Relaxed structures from a DFT study of Ti(cyclo[CCHCHCHCH])(CH3)2Cp adsorbed on Si-terminated C49-TiSi2(021) (axes a < c < b)

They can include metastable forms and reference structures, such as a clean host or a free molecule. Learned potentials proposed many of the starting structures, and made any amorphous part.

A slab (C12H15Si84Ti43), relaxed in rev-vdW-DF2 with the first 70 atoms held:
154
Lattice="14.5656 0 0 -6.4782 13.0456 0 0 0 27.5" pbc="T T F"
Si 7.088 1.365 6
Si 4.082 3.228 6
Si 1.076 5.092 6
Si -1.93 6.956 6
Si 9.629 8.819 6
Si 6.623 10.683 6
Si 3.616 12.547 6
Si 0.186 0.299 6.371
Si 11.745 2.163 6.371
Si 8.739 4.027 6.371
Si 5.732 5.89 6.371
Si 2.726 7.754 6.371
Si -0.28 9.618 6.371
Si -3.286 11.481 6.371
Ti 4.557 0.638 7.026
Ti 1.551 2.502 7.026
Ti -1.455 4.365 7.026
Ti 10.104 6.229 7.026
Ti 7.098 8.092 7.026
Ti 4.091 9.956 7.026
Ti 1.085 11.82 7.026
Ti 9.312 1.595 7.299
Ti 6.306 3.459 7.299
Ti 3.3 5.322 7.299
Ti 0.293 7.186 7.299
Ti -2.713 9.05 7.299
Ti 8.846 10.913 7.299
Ti 5.84 12.777 7.299
Si 2.124 0.07 7.954
Si -0.882 1.933 7.954
Si 10.677 3.797 7.954
Si 7.671 5.661 7.954
Si 4.665 7.524 7.954
Si 1.658 9.388 7.954
Si -1.348 11.252 7.954
Si 6.78 0.868 8.325
Si 3.774 2.732 8.325
Si 0.768 4.595 8.325
Si -2.238 6.459 8.325
Si 9.321 8.323 8.325
Si 6.315 10.186 8.325
Si 3.309 12.05 8.325
Si 10.971 0.914 9.162
Si 7.964 2.778 9.162
Si 4.958 4.641 9.162
Si 1.952 6.505 9.162
Si -1.054 8.369 9.162
Si -4.061 10.232 9.162
Si 7.499 12.096 9.162
Si 1.062 1.712 9.533
Si 12.621 3.576 9.533
Si 9.615 5.44 9.533
Si 6.608 7.303 9.533
Si 3.602 9.167 9.533
Si 0.596 11.031 9.533
Si -2.41 12.894 9.533
Ti 8.439 0.187 10.188
Ti 5.433 2.051 10.188
Ti 2.427 3.915 10.188
Ti -0.579 5.778 10.188
Ti -3.586 7.642 10.188
Ti 7.974 9.506 10.188
Ti 4.967 11.369 10.188
Ti 13.194 1.145 10.46
Ti 10.188 3.008 10.46
Ti 7.182 4.872 10.46
Ti 4.176 6.736 10.46
Ti 1.169 8.599 10.46
Ti -1.837 10.463 10.46
Ti -4.843 12.326 10.46
Si 2.998 1.478 11.139
Si -0.009 3.342 11.138
Si 11.553 5.201 11.133
Si 8.543 7.063 11.133
Si 2.526 10.793 11.132
Si -0.481 12.661 11.133
Si 5.531 8.921 11.157
Si 10.634 0.383 11.513
Si 7.626 2.233 11.518
Si 4.623 4.103 11.518
Si 1.619 5.965 11.518
Si -1.392 7.823 11.518
Si -4.388 9.694 11.514
Si 7.188 11.595 11.492
Si 0.271 0.438 12.321
Si 11.818 2.293 12.319
Si 8.813 4.14 12.318
Si 5.806 6.017 12.322
Si 2.808 7.875 12.323
Si -0.211 9.734 12.319
Si -3.202 11.605 12.318
Si 4.968 1.304 12.813
Si 1.963 3.167 12.811
Si -1.042 5.029 12.809
Si 10.528 6.879 12.784
Si 7.519 8.74 12.841
Si 4.486 10.619 12.837
Si 1.477 12.489 12.785
Ti 9.349 1.662 13.335
Ti 6.349 3.521 13.33
Ti 3.341 5.389 13.338
Ti 0.331 7.252 13.331
Ti -2.67 9.114 13.336
Ti 8.904 10.98 13.327
Ti 5.874 12.858 13.327
Ti 2.503 0.676 13.608
Ti -0.507 2.546 13.606
Ti 11.057 4.408 13.602
Ti 8.059 6.258 13.594
Ti 2.021 10 13.594
Ti -0.971 11.863 13.604
Ti 5.043 8.132 13.671
Si 9.46 8.412 14.335
Si 6.465 10.429 14.296
Si 3.33 12.209 14.328
Si 6.849 0.972 14.365
Si 3.84 2.843 14.366
Si 0.837 4.705 14.365
Si -2.174 6.566 14.364
Si 0.118 0.198 14.634
Si 11.678 2.066 14.636
Si 8.681 3.921 14.636
Si 5.677 5.752 14.63
Si 2.63 7.643 14.632
Si -0.349 9.518 14.636
Si -3.347 11.377 14.637
C 5.869 9.459 15.816
H 7.551 8.03 16.268
H 3.88 10.391 16.286
C 6.573 8.42 16.537
C 4.643 9.66 16.545
H 8.595 10.903 16.509
H 5.155 12.621 16.614
H 8.915 9.426 17.451
C 8.478 10.436 17.503
H 14.1 0.05 17.59
C 5.801 8.014 17.638
C 5.493 12.414 17.628
C 4.611 8.793 17.653
Ti 6.41 10.293 18.111
C 6.788 12.67 18.143
H 9.052 11.036 18.226
H 6.061 7.229 18.342
H 3.805 8.722 18.382
H 3.669 11.546 18.599
C 4.711 11.847 18.674
C 6.812 12.249 19.491
H 7.599 8.383 19.635
C 5.53 11.744 19.822
C 6.948 9.226 19.915
H 7.679 12.262 20.146
H 6.067 8.818 20.438
H 7.493 9.873 20.616
H 5.239 11.324 20.781

A slab (C12H15Si84Ti43), relaxed in rev-vdW-DF2 with the first 70 atoms held:
154
Lattice="14.5656 0 0 -6.4782 13.0456 0 0 0 27.5" pbc="T T F"
Si 7.088 1.365 6
Si 4.082 3.228 6
Si 1.076 5.092 6
Si -1.93 6.956 6
Si 9.629 8.819 6
Si 6.623 10.683 6
Si 3.616 12.547 6
Si 0.186 0.299 6.371
Si 11.745 2.163 6.371
Si 8.739 4.027 6.371
Si 5.732 5.89 6.371
Si 2.726 7.754 6.371
Si -0.28 9.618 6.371
Si -3.286 11.481 6.371
Ti 4.557 0.638 7.026
Ti 1.551 2.502 7.026
Ti -1.455 4.365 7.026
Ti 10.104 6.229 7.026
Ti 7.098 8.092 7.026
Ti 4.091 9.956 7.026
Ti 1.085 11.82 7.026
Ti 9.312 1.595 7.299
Ti 6.306 3.459 7.299
Ti 3.3 5.322 7.299
Ti 0.293 7.186 7.299
Ti -2.713 9.05 7.299
Ti 8.846 10.913 7.299
Ti 5.84 12.777 7.299
Si 2.124 0.07 7.954
Si -0.882 1.933 7.954
Si 10.677 3.797 7.954
Si 7.671 5.661 7.954
Si 4.665 7.524 7.954
Si 1.658 9.388 7.954
Si -1.348 11.252 7.954
Si 6.78 0.868 8.325
Si 3.774 2.732 8.325
Si 0.768 4.595 8.325
Si -2.238 6.459 8.325
Si 9.321 8.323 8.325
Si 6.315 10.186 8.325
Si 3.309 12.05 8.325
Si 10.971 0.914 9.162
Si 7.964 2.778 9.162
Si 4.958 4.641 9.162
Si 1.952 6.505 9.162
Si -1.054 8.369 9.162
Si -4.061 10.232 9.162
Si 7.499 12.096 9.162
Si 1.062 1.712 9.533
Si 12.621 3.576 9.533
Si 9.615 5.44 9.533
Si 6.608 7.303 9.533
Si 3.602 9.167 9.533
Si 0.596 11.031 9.533
Si -2.41 12.894 9.533
Ti 8.439 0.187 10.188
Ti 5.433 2.051 10.188
Ti 2.427 3.915 10.188
Ti -0.579 5.778 10.188
Ti -3.586 7.642 10.188
Ti 7.974 9.506 10.188
Ti 4.967 11.369 10.188
Ti 13.194 1.145 10.46
Ti 10.188 3.008 10.46
Ti 7.182 4.872 10.46
Ti 4.176 6.736 10.46
Ti 1.169 8.599 10.46
Ti -1.837 10.463 10.46
Ti -4.843 12.326 10.46
Si 2.997 1.478 11.139
Si -0.006 3.336 11.133
Si 11.55 5.199 11.132
Si 5.533 8.93 11.133
Si 2.526 10.797 11.133
Si -0.474 12.661 11.138
Si 8.536 7.058 11.157
Si 10.632 0.369 11.518
Si 7.629 2.239 11.518
Si 4.625 4.102 11.518
Si 1.615 5.959 11.518
Si -1.381 7.831 11.513
Si -4.371 9.731 11.492
Si 7.162 11.563 11.514
Si 0.259 0.429 12.318
Si 11.819 2.276 12.319
Si 8.811 4.154 12.323
Si 5.814 6.013 12.323
Si 2.795 7.871 12.319
Si -0.196 9.741 12.319
Si -3.2 11.62 12.32
Si 4.97 1.303 12.811
Si 1.964 3.166 12.813
Si -1.03 5.013 12.784
Si 10.523 6.877 12.837
Si 7.49 8.759 12.841
Si 4.485 10.625 12.785
Si 1.496 12.486 12.809
Ti 9.354 1.658 13.33
Ti 6.347 3.526 13.339
Ti 3.337 5.389 13.331
Ti 0.337 7.249 13.335
Ti -2.655 9.117 13.326
Ti 8.881 10.995 13.327
Ti 5.879 12.844 13.336
Ti 2.499 0.679 13.608
Ti -0.502 2.543 13.604
Ti 11.064 4.394 13.593
Ti 5.027 8.138 13.595
Ti 2.036 10 13.602
Ti -0.966 11.86 13.606
Ti 8.048 6.269 13.671
Si -2.105 6.547 14.326
Si 9.473 8.564 14.295
Si 6.335 10.351 14.336
Si 6.849 0.979 14.365
Si 3.845 2.84 14.366
Si 0.831 4.703 14.366
Si 3.376 12.155 14.364
Si 0.12 0.199 14.637
Si 11.686 2.057 14.636
Si 8.682 3.89 14.632
Si 5.635 5.781 14.631
Si 2.657 7.656 14.636
Si -0.337 9.515 14.636
Si -3.346 11.377 14.632
C 8.868 7.603 15.817
H 10.57 6.21 16.271
H 6.857 8.503 16.286
C 9.584 6.582 16.538
C 7.634 7.79 16.549
H 9.004 10.676 16.498
H -2.523 8.291 16.593
H 7.547 10.338 17.463
C 8.648 10.377 17.5
H -3.139 10.734 17.547
C 7.61 6.917 17.65
C -2.848 8.519 17.607
C 8.826 6.179 17.654
Ti 9.41 8.448 18.106
C -3.165 9.804 18.11
H 8.955 11.157 18.213
H 9.115 5.421 18.378
H 6.796 6.814 18.361
H -2.85 6.509 18.598
C -3.021 7.581 18.663
C -3.548 9.661 19.462
H 7.188 8.701 19.65
C -3.456 8.29 19.807
C 8.232 8.479 19.92
H -3.902 10.458 20.111
H 8.25 7.509 20.447
H 8.587 9.252 20.615
H -3.704 7.858 20.772

A slab (C12H15Si84Ti43), relaxed in rev-vdW-DF2 with the first 70 atoms held:
154
Lattice="14.5656 0 0 -6.4782 13.0456 0 0 0 27.5" pbc="T T F"
Si 7.088 1.365 6
Si 4.082 3.228 6
Si 1.076 5.092 6
Si -1.93 6.956 6
Si 9.629 8.819 6
Si 6.623 10.683 6
Si 3.616 12.547 6
Si 0.186 0.299 6.371
Si 11.745 2.163 6.371
Si 8.739 4.027 6.371
Si 5.732 5.89 6.371
Si 2.726 7.754 6.371
Si -0.28 9.618 6.371
Si -3.286 11.481 6.371
Ti 4.557 0.638 7.026
Ti 1.551 2.502 7.026
Ti -1.455 4.365 7.026
Ti 10.104 6.229 7.026
Ti 7.098 8.092 7.026
Ti 4.091 9.956 7.026
Ti 1.085 11.82 7.026
Ti 9.312 1.595 7.299
Ti 6.306 3.459 7.299
Ti 3.3 5.322 7.299
Ti 0.293 7.186 7.299
Ti -2.713 9.05 7.299
Ti 8.846 10.913 7.299
Ti 5.84 12.777 7.299
Si 2.124 0.07 7.954
Si -0.882 1.933 7.954
Si 10.677 3.797 7.954
Si 7.671 5.661 7.954
Si 4.665 7.524 7.954
Si 1.658 9.388 7.954
Si -1.348 11.252 7.954
Si 6.78 0.868 8.325
Si 3.774 2.732 8.325
Si 0.768 4.595 8.325
Si -2.238 6.459 8.325
Si 9.321 8.323 8.325
Si 6.315 10.186 8.325
Si 3.309 12.05 8.325
Si 10.971 0.914 9.162
Si 7.964 2.778 9.162
Si 4.958 4.641 9.162
Si 1.952 6.505 9.162
Si -1.054 8.369 9.162
Si -4.061 10.232 9.162
Si 7.499 12.096 9.162
Si 1.062 1.712 9.533
Si 12.621 3.576 9.533
Si 9.615 5.44 9.533
Si 6.608 7.303 9.533
Si 3.602 9.167 9.533
Si 0.596 11.031 9.533
Si -2.41 12.894 9.533
Ti 8.439 0.187 10.188
Ti 5.433 2.051 10.188
Ti 2.427 3.915 10.188
Ti -0.579 5.778 10.188
Ti -3.586 7.642 10.188
Ti 7.974 9.506 10.188
Ti 4.967 11.369 10.188
Ti 13.194 1.145 10.46
Ti 10.188 3.008 10.46
Ti 7.182 4.872 10.46
Ti 4.176 6.736 10.46
Ti 1.169 8.599 10.46
Ti -1.837 10.463 10.46
Ti -4.843 12.326 10.46
Si -0.017 3.339 11.13
Si 11.543 5.206 11.132
Si 8.544 7.07 11.138
Si 5.538 8.933 11.138
Si 2.536 10.79 11.132
Si -0.475 12.652 11.13
Si 2.99 1.466 11.155
Si 10.633 0.368 11.518
Si 7.636 2.24 11.515
Si 4.649 4.142 11.493
Si 1.616 5.972 11.515
Si -1.393 7.823 11.518
Si -4.396 9.694 11.519
Si 7.165 11.556 11.519
Si 0.266 0.421 12.323
Si 11.813 2.28 12.319
Si 8.822 4.149 12.318
Si 5.82 6.03 12.319
Si 2.8 7.883 12.318
Si -0.206 9.73 12.319
Si -3.213 11.607 12.323
Si 4.982 1.281 12.837
Si 1.937 3.168 12.835
Si -1.065 5.034 12.782
Si 10.515 6.895 12.81
Si 7.511 8.759 12.813
Si 4.505 10.621 12.811
Si 1.51 12.467 12.78
Ti 9.353 1.658 13.337
Ti 6.361 3.529 13.332
Ti 3.337 5.403 13.332
Ti 0.332 7.252 13.337
Ti -2.67 9.113 13.332
Ti 8.888 10.981 13.341
Ti 5.877 12.844 13.332
Ti -0.521 2.547 13.593
Ti 11.054 4.409 13.602
Ti 8.054 6.269 13.607
Ti 5.04 8.137 13.606
Ti 2.039 9.998 13.602
Ti -0.959 11.848 13.593
Ti 2.499 0.675 13.662
Si 6.923 0.95 14.333
Si 3.915 2.961 14.27
Si 0.779 4.759 14.333
Si -2.171 6.564 14.364
Si 9.39 8.435 14.365
Si 6.385 10.298 14.366
Si 3.372 12.158 14.364
Si 0.089 0.193 14.632
Si 11.675 2.064 14.636
Si 8.679 3.924 14.637
Si 5.678 5.799 14.634
Si 2.662 7.656 14.636
Si -0.337 9.511 14.636
Si -3.34 11.347 14.632
C 3.332 2.029 15.813
H 5.044 0.645 16.273
H 1.341 2.958 16.302
H 5.898 3.167 16.346
H 3.337 4.8 16.29
C 4.064 1.028 16.547
C 2.119 2.242 16.563
C 5.916 3.051 17.444
C 3.235 4.809 17.389
H 2.188 5.067 17.62
C 3.318 0.636 17.673
C 2.106 1.39 17.68
H 6.546 2.174 17.672
H 3.885 5.603 17.792
H 6.398 3.941 17.88
Ti 3.884 2.897 18.146
H 1.291 1.292 18.393
H -2.88 12.899 18.372
H 5.496 4.83 19.917
H 2.823 5.093 20.039
C 4.783 4.026 20.075
C 3.376 4.163 20.121
H 6.097 2.221 20.194
C 5.099 2.651 20.211
C 3.886 1.937 20.338
H 1.757 2.643 20.347
C 2.816 2.872 20.273
H 3.789 0.864 20.471

A slab (C12H15Si84Ti43), relaxed in rev-vdW-DF2 with the first 70 atoms held:
154
Lattice="14.5656 0 0 -6.4782 13.0456 0 0 0 27.5" pbc="T T F"
Si 7.088 1.365 6
Si 4.082 3.228 6
Si 1.076 5.092 6
Si -1.93 6.956 6
Si 9.629 8.819 6
Si 6.623 10.683 6
Si 3.616 12.547 6
Si 0.186 0.299 6.371
Si 11.745 2.163 6.371
Si 8.739 4.027 6.371
Si 5.732 5.89 6.371
Si 2.726 7.754 6.371
Si -0.28 9.618 6.371
Si -3.286 11.481 6.371
Ti 4.557 0.638 7.026
Ti 1.551 2.502 7.026
Ti -1.455 4.365 7.026
Ti 10.104 6.229 7.026
Ti 7.098 8.092 7.026
Ti 4.091 9.956 7.026
Ti 1.085 11.82 7.026
Ti 9.312 1.595 7.299
Ti 6.306 3.459 7.299
Ti 3.3 5.322 7.299
Ti 0.293 7.186 7.299
Ti -2.713 9.05 7.299
Ti 8.846 10.913 7.299
Ti 5.84 12.777 7.299
Si 2.124 0.07 7.954
Si -0.882 1.933 7.954
Si 10.677 3.797 7.954
Si 7.671 5.661 7.954
Si 4.665 7.524 7.954
Si 1.658 9.388 7.954
Si -1.348 11.252 7.954
Si 6.78 0.868 8.325
Si 3.774 2.732 8.325
Si 0.768 4.595 8.325
Si -2.238 6.459 8.325
Si 9.321 8.323 8.325
Si 6.315 10.186 8.325
Si 3.309 12.05 8.325
Si 10.971 0.914 9.162
Si 7.964 2.778 9.162
Si 4.958 4.641 9.162
Si 1.952 6.505 9.162
Si -1.054 8.369 9.162
Si -4.061 10.232 9.162
Si 7.499 12.096 9.162
Si 1.062 1.712 9.533
Si 12.621 3.576 9.533
Si 9.615 5.44 9.533
Si 6.608 7.303 9.533
Si 3.602 9.167 9.533
Si 0.596 11.031 9.533
Si -2.41 12.894 9.533
Ti 8.439 0.187 10.188
Ti 5.433 2.051 10.188
Ti 2.427 3.915 10.188
Ti -0.579 5.778 10.188
Ti -3.586 7.642 10.188
Ti 7.974 9.506 10.188
Ti 4.967 11.369 10.188
Ti 13.194 1.145 10.46
Ti 10.188 3.008 10.46
Ti 7.182 4.872 10.46
Ti 4.176 6.736 10.46
Ti 1.169 8.599 10.46
Ti -1.837 10.463 10.46
Ti -4.843 12.326 10.46
Si 2.996 1.472 11.133
Si 11.544 5.202 11.132
Si 8.537 7.07 11.133
Si 5.538 8.933 11.139
Si 2.532 10.797 11.138
Si -0.472 12.656 11.133
Si -0.016 3.33 11.157
Si 10.638 0.375 11.518
Si 7.627 2.232 11.518
Si 4.631 4.103 11.514
Si 1.641 6.004 11.492
Si -1.391 7.837 11.513
Si -4.399 9.688 11.518
Si 7.164 11.558 11.518
Si 0.259 0.427 12.322
Si 11.827 2.285 12.324
Si 8.807 4.144 12.319
Si 5.816 6.014 12.318
Si 2.812 7.894 12.319
Si -0.207 9.748 12.319
Si -3.212 11.595 12.318
Si 4.981 1.288 12.785
Si 1.973 3.15 12.842
Si -1.062 5.029 12.836
Si 10.495 6.898 12.785
Si 7.508 8.758 12.813
Si 4.504 10.622 12.811
Si 1.499 12.484 12.809
Ti 9.35 1.661 13.331
Ti 6.348 3.523 13.336
Ti 3.357 5.39 13.327
Ti 0.328 7.268 13.326
Ti -2.676 9.117 13.335
Ti 8.889 10.977 13.331
Ti 5.882 12.844 13.339
Ti 2.512 0.667 13.594
Ti 11.04 4.41 13.594
Ti 8.048 6.272 13.604
Ti 5.043 8.131 13.608
Ti 2.034 10.001 13.606
Ti -0.967 11.863 13.602
Ti -0.504 2.542 13.671
Si 3.912 2.821 14.337
Si 0.916 4.84 14.294
Si -2.217 6.62 14.327
Si 6.845 0.975 14.364
Si 9.389 8.427 14.365
Si 6.381 10.298 14.366
Si 3.378 12.16 14.365
Si 0.13 0.162 14.63
Si 11.649 2.054 14.633
Si 8.67 3.927 14.636
Si 5.672 5.787 14.636
Si 2.659 7.655 14.631
Si -0.346 9.521 14.636
Si -3.344 11.376 14.636
C 0.319 3.878 15.819
H 1.992 2.441 16.272
H -1.662 4.826 16.292
C 1.018 2.839 16.543
H 3.035 5.33 16.474
C -0.903 4.093 16.552
H -0.427 7.045 16.633
H 3.369 3.858 17.419
C 2.934 4.869 17.472
H 2.06 7.533 17.548
C -0.064 6.841 17.639
C 0.248 2.445 17.65
C -0.936 3.232 17.666
Ti 0.874 4.724 18.106
C 1.241 7.104 18.121
H 3.518 5.473 18.183
H 0.506 1.663 18.358
H 12.827 3.171 18.398
H -1.86 5.966 18.654
C -0.818 6.273 18.704
C 1.3 6.687 19.47
H 2.08 2.811 19.614
C 0.03 6.176 19.832
C 1.441 3.66 19.902
H 2.183 6.705 20.103
H 0.568 3.263 20.447
H 2.006 4.307 20.587
H -0.235 5.758 20.799
